Relaxed crystal structures

Ni3VO5 (P63/mmc), relaxed in r2SCAN+U:
{"group": "P6_3/mmc", "cell": {"a": 3.119, "c": 20.736}, "sites": [["Ni", "2a", 0, 0, 0], ["Ni", "4f", "1/3", "2/3", 0.6115], ["V", "2b", 0, 0, 0.25], ["O", "2c", "1/3", "2/3", 0.25], ["O", "4e", 0, 0, 0.1614], ["O", "4f", "1/3", "2/3", 0.0554]]}

Ni3VO5 (R-3m), relaxed in r2SCAN+U:
{"group": "R-3m", "cell": {"a": 5.948, "c": 35.203}, "sites": [["Ni", "18h", 0.499, 0.501, 0.3968], ["Ni", "18h", 0.4963, 0.5037, 0.203], ["V", "6c", 0, 0, 0.2], ["V", "6c", 0, 0, 0.3529], ["O", "6c", 0, 0, 0.0977], ["O", "18h", 0.5114, 0.4886, 0.101], ["O", "6c", 0, 0, 0.3018], ["O", "18h", 0.4902, 0.5098, 0.2986], ["O", "3b", 0, 0, 0.5], ["O", "9d", 0.5, 0, 0.5]]}

Ni3VO5 (P-1), relaxed in r2SCAN+U:
{"group": "P-1", "cell": {"a": 5.909, "b": 8.322, "c": 7.736, "alpha": 74.34, "beta": 78.97, "gamma": 89.84}, "sites": [["Ni", "1c", 0, 0.5, 0], ["Ni", "1e", 0.5, 0.5, 0], ["Ni", "2i", 0.6959, 0.1894, 0.2059], ["Ni", "2i", 0.2016, 0.7082, 0.2038], ["Ni", "2i", 0.8961, 0.8993, 0.4091], ["Ni", "2i", 0.4023, 0.9027, 0.3949], ["Ni", "2i", 0.4012, 0.3984, 0.3989], ["V", "2i", 0.9019, 0.4022, 0.3881], ["V", "2i", 0.2486, 0.1319, 0.0006], ["O", "2i", 0.2013, 0.96, 0.1905], ["O", "2i", 0.7036, 0.9434, 0.1904], ["O", "2i", 0.0029, 0.246, -0.0004], ["O", "2i", 0.4945, 0.2466, -0.0005], ["O", "2i", 0.1975, 0.4712, 0.1967], ["O", "2i", 0.7044, 0.4318, 0.1962], ["O", "2i", 0.8852, 0.1447, 0.4093], ["O", "2i", 0.4098, 0.1485, 0.4096], ["O", "2i", 0.9153, 0.6503, 0.4146], ["O", "2i", 0.377, 0.6452, 0.4157]]}

Ni3VO5 (P-1), relaxed in r2SCAN+U:
{"group": "P-1", "cell": {"a": 5.14, "b": 5.197, "c": 7.615, "alpha": 70.7, "beta": 83.06, "gamma": 69.4}, "sites": [["Ni", "1a", 0, 0, 0], ["Ni", "1e", 0.5, 0.5, 0], ["Ni", "2i", 0.0005, 0.1954, 0.6075], ["Ni", "2i", 0.4991, 0.2954, 0.408], ["V", "2i", 0.0076, 0.3909, 0.2044], ["O", "2i", 0.2113, 0.2833, 0.007], ["O", "2i", 0.2323, 0.4708, 0.6058], ["O", "2i", 0.2323, 0.8281, 0.7999], ["O", "2i", 0.2328, 0.6265, 0.2015], ["O", "2i", 0.2393, 0.0645, 0.4016]]}

Ni3VO5 (C2/m), relaxed in r2SCAN+U:
{"group": "C2/m", "cell": {"a": 10.289, "b": 5.916, "c": 23.827, "beta": 98.45}, "sites": [["V", "2a", 0, 0, 0], ["V", "2b", 0, 0.5, 0], ["Ni", "4e", 0.25, 0.25, 0], ["O", "4i", 0.3495, 0, 0.052], ["O", "4i", 0.8594, 0, 0.048], ["O", "8j", 0.0927, 0.2468, 0.048], ["Ni", "4i", 0.1984, 0, 0.1035], ["Ni", "8j", 0.9487, 0.2476, 0.1038], ["O", "4i", 0.0493, 0, 0.1514], ["O", "4i", 0.5557, 0, 0.1475], ["O", "8j", 0.7914, 0.2364, 0.1468], ["V", "4i", 0.7204, 0, 0.1695], ["V", "4i", 0.0744, 0, 0.2279], ["O", "4i", 0.7471, 0, 0.2459], ["O", "4i", 0.2388, 0, 0.2509], ["O", "8j", 0.0034, 0.2357, 0.2508], ["Ni", "4i", 0.598, 0, 0.2936], ["Ni", "8j", 0.3462, 0.252, 0.2939], ["O", "4i", 0.4475, 0, 0.3455], ["O", "4i", 0.9378, 0, 0.35], ["O", "8j", 0.7047, 0.2332, 0.35], ["V", "4i", 0.7984, 0, 0.3984], ["Ni", "4i", 0.2954, 0, 0.3947], ["Ni", "8j", 0.0486, 0.2466, 0.3946], ["O", "4i", 0.1492, 0, 0.4487], ["O", "4i", 0.6489, 0, 0.4492], ["O", "8j", 0.8993, 0.2498, 0.449], ["Ni", "2c", 0, 0, 0.5], ["Ni", "2d", 0, 0.5, 0.5], ["Ni", "4f", 0.25, 0.25, 0.5]]}

Ni3VO5 (Pca21), relaxed in r2SCAN+U:
{"group": "Pca2_1", "cell": {"a": 8.286, "b": 14.542, "c": 5.943}, "sites": [["Ni", "4a", 0.0002, 0.0997, 0.0001], ["Ni", "4a", 0.0022, 0.1053, 0.5], ["Ni", "4a", 0.0099, 0.3067, 0.0065], ["Ni", "4a", 0.2499, 0.0007, 0.7486], ["Ni", "4a", 0.2499, 0.2047, 0.2528], ["Ni", "4a", 0.2499, 0.5892, 0.2568], ["V", "4a", 0.1124, 0.399, 0.5067], ["V", "4a", 0.248, 0.7903, 0.2471], ["O", "4a", 0.0002, 0.9995, 0.249], ["O", "4a", 0.0037, 0.6029, 0.2412], ["O", "4a", 0.0042, 0.6032, 0.773], ["O", "4a", 0.0054, 0.8025, 0.7391], ["O", "4a", 0.0081, 0.8004, 0.2622], ["O", "4a", 0.2275, 0.4972, 0.5066], ["O", "4a", 0.2331, 0.6956, 0.5111], ["O", "4a", 0.2459, 0.3019, 0.504], ["O", "4a", 0.2461, 0.8943, 0.9932], ["O", "4a", 0.2484, 0.1017, 0.5004]]}

Ni3VO5 (Pbcm), relaxed in r2SCAN+U:
{"group": "Pbcm", "cell": {"a": 14.444, "b": 8.402, "c": 5.912}, "sites": [["Ni", "4c", 0.0938, 0.25, 0], ["V", "4d", 0.198, -0.007, 0.25], ["Ni", "4c", 0.298, 0.75, 0], ["Ni", "4d", 0.4011, 0.0002, 0.25], ["Ni", "4d", 0.3935, 0.4988, 0.25], ["Ni", "4c", 0.4987, 0.25, 0], ["Ni", "4c", 0.2932, 0.25, 0], ["V", "4d", 0.1005, 0.6124, 0.25], ["O", "4d", 1.0023, 0.7242, 0.25], ["O", "4d", 0.195, 0.7472, 0.25], ["O", "8e", 0.1047, 0.4975, 0.011], ["O", "4d", 0.1931, 0.2274, 0.25], ["O", "8e", 0.2979, -0.0032, 0.0175], ["O", "4d", 0.3964, 0.2527, 0.25], ["O", "4d", 0.398, 0.7454, 0.25], ["O", "4b", 0.5, 0, 0]]}

Ni3VO5 (P21/m), relaxed in r2SCAN+U:
{"group": "P2_1/m", "cell": {"a": 5.134, "b": 5.933, "c": 11.908, "beta": 98.75}, "sites": [["V", "2e", 0.8408, 0.25, 0.0564], ["V", "2e", 0.2842, 0.25, 0.3922], ["Ni", "2e", 0.8997, 0.75, 0.1912], ["Ni", "4f", 0.3924, 0.0048, 0.1909], ["Ni", "2e", 0.302, 0.75, 0.3983], ["Ni", "4f", 0.7984, 0.0014, 0.3918], ["O", "4f", 0.7045, 0.0139, 0.104], ["O", "2e", 0.1713, 0.25, 0.1029], ["O", "2e", 0.2028, 0.75, 0.0962], ["O", "2e", 0.5722, 0.25, 0.3041], ["O", "2e", 0.602, 0.75, 0.2923], ["O", "4f", 0.1095, -0.0091, 0.3026], ["O", "2d", 0.5, 0, 0.5], ["O", "2e", 0.0056, 0.25, 0.4977]]}

Ni3VO5 (Cm), relaxed in r2SCAN+U:
{"group": "Cm", "cell": {"a": 9.867, "b": 2.935, "c": 7.277, "beta": 121.5}, "sites": [["V", "2a", 0.224, 0, 0.836], ["Ni", "2a", 0.4012, 0, 0.616], ["Ni", "2a", 0.5862, 0, 0.3939], ["Ni", "2a", 0.7743, 0, 0.2095], ["O", "2a", 0.1992, 0, 0.3262], ["O", "2a", 0.3735, 0, 0.1065], ["O", "2a", 0.6143, 0, 0.8808], ["O", "2a", 0.7855, 0, 0.7072], ["O", "2a", 0, 0, 0.5151]]}

Ni3VO5 (P-1), relaxed in r2SCAN+U:
{"group": "P-1", "cell": {"a": 5.16, "b": 5.889, "c": 11.893, "alpha": 82.85, "beta": 86.65, "gamma": 90.03}, "sites": [["V", "2i", 0.814, 0.2361, 0.0557], ["V", "2i", 0.0904, 0.1519, 0.3917], ["Ni", "2i", 0.807, 0.7017, 0.1918], ["Ni", "2i", 0.3013, 0.9583, 0.1905], ["Ni", "2i", 0.3013, 0.4464, 0.1905], ["Ni", "2i", 0.1096, 0.6491, 0.3998], ["Ni", "2i", 0.6026, 0.9039, 0.3912], ["Ni", "2i", 0.6011, 0.3997, 0.3927], ["O", "2i", 0.6551, 0.9863, 0.1036], ["O", "2i", 0.6551, 0.4618, 0.1034], ["O", "2i", 0.1196, 0.2246, 0.1022], ["O", "2i", 0.1548, 0.7257, 0.0969], ["O", "2i", 0.4269, 0.1756, 0.3005], ["O", "2i", 0.4581, 0.6759, 0.2922], ["O", "2i", 0.9628, 0.9177, 0.3037], ["O", "2i", 0.9595, 0.429, 0.3046], ["O", "2i", 0.2534, 0.8828, 0.4992], ["O", "2i", 0.2513, 0.3665, 0.4985]]}

Ni3VO5 (P2/m), relaxed in r2SCAN+U:
{"group": "P2/m", "cell": {"a": 5.121, "b": 5.92, "c": 23.915, "beta": 98.71}, "sites": [["Ni", "1b", 0, 0.5, 0], ["Ni", "2j", 0.5, 0.2418, 0], ["Ni", "1f", 0, 0.5, 0.5], ["Ni", "2l", 0.5, 0.2469, 0.5], ["Ni", "2m", 0.7955, 0, 0.1929], ["Ni", "4o", 0.2896, 0.2565, 0.1929], ["Ni", "2m", 0.1984, 0, 0.2963], ["Ni", "4o", 0.6949, 0.2508, 0.293], ["Ni", "2n", 0.5957, 0.5, 0.3978], ["Ni", "4o", 0.0978, 0.2476, 0.4007], ["V", "2m", 0.057, 0, 0.0712], ["V", "2n", 0.736, 0.5, 0.124], ["V", "2n", 0.1797, 0.5, 0.2936], ["V", "2m", 0.6126, 0, 0.4013], ["O", "4o", 0.1936, 0.2371, 0.0472], ["O", "2m", 0.7248, 0, 0.0476], ["O", "2n", 0.6944, 0.5, 0.0475], ["O", "4o", 0.6012, 0.2647, 0.149], ["O", "2n", 0.0661, 0.5, 0.1484], ["O", "2m", 0.1007, 0, 0.1468], ["O", "2n", 0.4691, 0.5, 0.2494], ["O", "2m", 0.4989, 0, 0.2434], ["O", "4o", 0.0069, 0.2411, 0.2485], ["O", "4o", 0.3978, 0.2494, 0.3471], ["O", "2n", 0.902, 0.5, 0.3459], ["O", "2m", 0.8913, 0, 0.3481], ["O", "2m", 0.3214, 0, 0.4451], ["O", "2n", 0.296, 0.5, 0.4497], ["O", "4o", 0.7882, 0.2575, 0.4459]]}

Ni3VO5 (P-1), relaxed in r2SCAN+U:
{"group": "P-1", "cell": {"a": 9.621, "b": 5.92, "c": 12.846, "alpha": 90.01, "beta": 102.04, "gamma": 89.78}, "sites": [["V", "2i", 0.072, 0.2488, 0.2796], ["V", "2i", 0.1285, 0.75, 0.1203], ["V", "2i", 0.7058, -0.0018, 0.4052], ["V", "2i", 0.6107, 0.2515, 0.2043], ["Ni", "2i", 0.2029, 0.7464, 0.3961], ["Ni", "2i", 0.8981, 0.7475, 0.2922], ["Ni", "2i", 0.295, 0.2496, 0.1015], ["Ni", "2i", 0.8049, 0.0059, 0.0981], ["Ni", "2i", 0.8046, 0.4933, 0.0984], ["Ni", "2i", 0.3946, -0.0004, 0.2997], ["Ni", "2i", 0.3964, 0.4988, 0.3003], ["Ni", "1b", 0, 0, 0.5], ["Ni", "1g", 0, 0.5, 0.5], ["Ni", "1d", 0.5, 0, 0], ["Ni", "1e", 0.5, 0.5, 0], ["Ni", "2i", 0.493, 0.2535, 0.4982], ["Ni", "2i", 0.7069, 0.5018, 0.4046], ["Ni", "2i", 0.5897, 0.7491, 0.1951], ["O", "2i", 0.9526, 0.2488, 0.1634], ["O", "2i", 0.2431, 0.2493, 0.251], ["O", "2i", 0.0487, 0.0021, 0.3472], ["O", "2i", 0.0482, 0.4955, 0.3482], ["O", "2i", 0.9525, 0.7497, 0.1444], ["O", "2i", 0.2472, 0.7498, 0.245], ["O", "2i", 0.1553, 0.516, 0.052], ["O", "2i", 0.1552, 0.984, 0.052], ["O", "2i", 0.3508, -0.009, 0.4544], ["O", "2i", 0.3548, 0.5139, 0.4496], ["O", "2i", 0.7424, -0.0086, 0.2497], ["O", "2i", 0.743, 0.5096, 0.2464], ["O", "2i", 0.4569, 0.0232, 0.1554], ["O", "2i", 0.4565, 0.4763, 0.1549], ["O", "2i", 0.8509, 0.2507, 0.4622], ["O", "2i", 0.8527, 0.7573, 0.4387], ["O", "2i", 0.652, 0.2494, 0.0584], ["O", "2i", 0.6551, 0.7506, 0.0472], ["O", "2i", 0.5532, 0.2434, 0.3522], ["O", "2i", 0.5489, 0.7513, 0.3489]]}

Ni3TiO5 (Cm), relaxed in r2SCAN+U:
{"group": "Cm", "cell": {"a": 9.883, "b": 2.954, "c": 7.303, "beta": 121.14}, "sites": [["Ti", "2a", 0.224, 0, 0.836], ["Ni", "2a", 0.405, 0, 0.6175], ["Ni", "2a", 0.5904, 0, 0.3942], ["Ni", "2a", 0.7829, 0, 0.2164], ["O", "2a", 0.2052, 0, 0.3322], ["O", "2a", 0.3786, 0, 0.1151], ["O", "2a", 0.6179, 0, 0.8868], ["O", "2a", 0.7935, 0, 0.714], ["O", "2a", 0.0047, 0, 0.52]]}

Ni3TiO5 (P21/m), relaxed in r2SCAN+U:
{"group": "P2_1/m", "cell": {"a": 5.177, "b": 5.97, "c": 12.141, "beta": 99.23}, "sites": [["Ti", "2e", 0.8365, 0.25, 0.056], ["Ti", "2e", 0.265, 0.25, 0.3821], ["Ni", "2e", 0.8861, 0.75, 0.1853], ["Ni", "4f", 0.3907, 0.0015, 0.1848], ["Ni", "2e", 0.3047, 0.75, 0.4005], ["Ni", "4f", 0.7887, -0.0023, 0.3949], ["O", "4f", 0.6983, 0.0048, 0.1104], ["O", "2e", 0.1816, 0.25, 0.111], ["O", "2e", 0.1934, 0.75, 0.1036], ["O", "2e", 0.5644, 0.25, 0.3135], ["O", "2e", 0.5945, 0.75, 0.3005], ["O", "4f", 0.1055, -0.0007, 0.3116], ["O", "2d", 0.5, 0, 0.5], ["O", "2e", 0.0138, 0.25, 0.4968]]}

Ni3VO5 (P21/m), relaxed in r2SCAN+U:
{"group": "P2_1/m", "cell": {"a": 5.15, "b": 5.907, "c": 23.85, "beta": 99.09}, "sites": [["Ni", "2a", 0, 0, 0], ["Ni", "2e", 0.8966, 0.25, 0.1035], ["Ni", "4f", 0.4006, 0.9933, 0.1034], ["Ni", "2e", 0.699, 0.75, 0.2946], ["Ni", "4f", 0.1935, 0.0058, 0.2941], ["Ni", "2e", 0.1038, 0.75, 0.3988], ["Ni", "4f", 0.5956, 0.0018, 0.3949], ["Ni", "2c", 0, 0, 0.5], ["Ni", "2e", 0.5004, 0.25, 0.5008], ["V", "2e", 0.5183, 0.75, 0.0029], ["V", "2e", 0.9564, 0.75, 0.171], ["V", "2e", 0.6386, 0.25, 0.2268], ["V", "2e", 0.0806, 0.25, 0.3942], ["O", "2e", 0.2243, 0.75, 0.048], ["O", "2e", 0.1938, 0.25, 0.0517], ["O", "4f", 0.6838, 0.0167, 0.0474], ["O", "4f", 0.0917, 0.987, 0.1471], ["O", "2e", 0.6272, 0.75, 0.1473], ["O", "2e", 0.5928, 0.25, 0.1506], ["O", "4f", 0.5038, 0.0124, 0.2506], ["O", "2e", 0.9683, 0.25, 0.2499], ["O", "2e", 0.0001, 0.75, 0.2473], ["O", "2e", 0.3738, 0.25, 0.3492], ["O", "2e", 0.4003, 0.75, 0.3451], ["O", "4f", 0.9096, 0.9941, 0.3507], ["O", "4f", 0.2951, 0.0086, 0.4487], ["O", "2e", 0.7921, 0.25, 0.4493], ["O", "2e", 0.7952, 0.75, 0.4492]]}

Ni3VO5 (P-1), relaxed in r2SCAN+U:
{"group": "P-1", "cell": {"a": 5.144, "b": 5.907, "c": 23.904, "alpha": 90.23, "beta": 99.01, "gamma": 90.09}, "sites": [["V", "2i", 0.931, 0.115, 0.0481], ["V", "2i", 0.5019, 0.8713, 0.1202], ["V", "2i", 0.1879, 0.368, 0.1759], ["V", "2i", 0.626, 0.3724, 0.3434], ["Ni", "2i", 0.9586, 0.6246, 0.0529], ["Ni", "2i", 0.4425, 0.3736, 0.0488], ["Ni", "2i", 0.2469, 0.8699, 0.2435], ["Ni", "2i", 0.7417, 0.1263, 0.2434], ["Ni", "2i", 0.7419, 0.6148, 0.2429], ["Ni", "2i", 0.6505, 0.8722, 0.3476], ["Ni", "2i", 0.1417, 0.1244, 0.3441], ["Ni", "2i", 0.1418, 0.6201, 0.3441], ["Ni", "2i", 0.5444, 0.1235, 0.449], ["Ni", "2i", 0.5446, 0.6247, 0.449], ["Ni", "2i", 0.0473, 0.374, 0.4493], ["Ni", "2i", 0.0477, 0.8742, 0.4485], ["O", "2i", 0.7965, 0.8629, 0], ["O", "2i", 0.7555, 0.3842, 0.0049], ["O", "2i", 0.6377, 0.109, 0.0947], ["O", "2i", 0.6345, 0.6348, 0.0968], ["O", "2i", 0.1717, 0.8774, 0.0971], ["O", "2i", 0.14, 0.362, 0.0998], ["O", "2i", 0.0523, 0.132, 0.2001], ["O", "2i", 0.053, 0.6068, 0.1994], ["O", "2i", 0.5176, 0.3691, 0.1989], ["O", "2i", 0.5482, 0.8704, 0.1963], ["O", "2i", 0.9199, 0.3717, 0.2981], ["O", "2i", 0.9485, 0.8711, 0.2942], ["O", "2i", 0.4588, 0.1155, 0.2997], ["O", "2i", 0.4589, 0.6271, 0.2996], ["O", "2i", 0.8411, 0.1312, 0.3977], ["O", "2i", 0.8411, 0.6151, 0.3977], ["O", "2i", 0.3403, 0.3731, 0.3981], ["O", "2i", 0.3413, 0.8732, 0.3982], ["O", "2i", 0.7515, 0.8758, 0.4996], ["O", "2i", 0.7497, 0.3742, 0.5]]}

Ni3VO5 (C2/m), relaxed in r2SCAN+U:
{"group": "C2/m", "cell": {"a": 23.9, "b": 5.891, "c": 5.151, "beta": 99.16}, "sites": [["Ni", "4i", 0.0496, 0, 0.6936], ["Ni", "4i", 0.1543, 0, 0.0972], ["Ni", "8j", 0.0539, 0.2514, 0.1996], ["Ni", "8j", 0.1548, 0.2559, 0.6026], ["V", "4i", 0.2778, 0, 0.842], ["V", "4i", 0.4451, 0, 0.282], ["O", "2a", 0, 0, 0], ["O", "2b", 0, 0.5, 0], ["O", "4h", 0, 0.2659, 0.5], ["O", "4i", 0.1035, 0, 0.3964], ["O", "4i", 0.2017, 0, 0.7966], ["O", "4i", 0.3011, 0, 0.1714], ["O", "4i", 0.4002, 0, 0.577], ["O", "8j", 0.0983, 0.2425, 0.8851], ["O", "8j", 0.1982, 0.2622, 0.2927]]}

Ni3TiO5 (P-1), relaxed in r2SCAN+U:
{"group": "P-1", "cell": {"a": 5.967, "b": 7.792, "c": 8.751, "alpha": 100.14, "beta": 109.84, "gamma": 101.72}, "sites": [["Ni", "2i", 0.0543, 0.3019, 0.2071], ["Ni", "2i", 0.1514, 0.8997, 0.5952], ["Ni", "2i", 0.2096, 0.7023, 0.3066], ["Ni", "2i", 0.2648, 0.5085, 0.0026], ["Ni", "2i", 0.3569, 0.1108, 0.4039], ["Ni", "2i", 0.4032, 0.9034, 0.1053], ["Ti", "2i", 0.1272, 0.1177, 0.9013], ["Ti", "2i", 0.3137, 0.4974, 0.6348], ["O", "2i", 0.0352, 0.9092, 0.3417], ["O", "2i", 0.0675, 0.7036, 0.0502], ["O", "2i", 0.1164, 0.5014, 0.7569], ["O", "2i", 0.1713, 0.2971, 0.4521], ["O", "2i", 0.1951, 0.0879, 0.1355], ["O", "2i", 0.2605, 0.9181, 0.8552], ["O", "2i", 0.3216, 0.6983, 0.5528], ["O", "2i", 0.3647, 0.5023, 0.2456], ["O", "2i", 0.4158, 0.2954, 0.9505], ["O", "2i", 0.4852, 0.0852, 0.6492]]}
